Relaxed structures: Cmcm BaPdS2(110) on P63/mmc WS2(0001)

1 cell of BaPdS2(110) on 4 of WS2(0001), with [001] along [1-100]; the film is strained by +0.2% and −2.1% in the plane and +0.7% along its normal. The learned potential PET-MAD placed the film on the substrate, for up to three pairs of terminations. DFT then relaxed up to 6 Å on each side of the interface, with the rest of the substrate held and the rest of the film rigid, and the same atoms of each slab alone.

The strained slab of Cmcm BaPdS2(110) alone (8 Ba, 8 Pd and 16 S atoms), relaxed in r2SCAN+rVV10:
32
Lattice="0 5.4861 0 -6.3348 0 0 0 0 34.56" pbc="T T F"
S -6.25 0.133 6.719
Ba -3.032 0.131 6.932
S -1.849 2.875 7.772
Pd -0.065 1.509 8.602
Pd -0.064 4.241 8.601
S -4.672 0.132 9.473
S -0.149 2.876 10.557
Ba -3.273 2.873 10.675
Ba -6.006 0.133 12.372
S -2.811 0.126 12.472
S -4.608 2.89 13.604
Pd -2.839 1.498 14.4
Pd -2.838 4.241 14.397
S -1.069 0.112 15.188
S -2.869 2.875 16.326
Ba -6.005 2.867 16.423
Ba -2.363 0.133 18.135
S -5.502 0.126 18.234
S -0.964 2.89 19.366
Pd -5.53 1.498 20.162
Pd -5.529 4.241 20.159
S -3.76 0.112 20.951
S -5.56 2.875 22.088
Ba -2.361 2.867 22.185
Ba -5.095 0.125 23.868
S -1.882 0.127 23.986
S -3.712 2.871 25.091
Pd -1.979 1.492 25.955
Pd -1.974 4.244 25.952
S -0.189 0.129 26.772
Ba -5.351 2.866 27.65
S -2.134 2.872 27.853
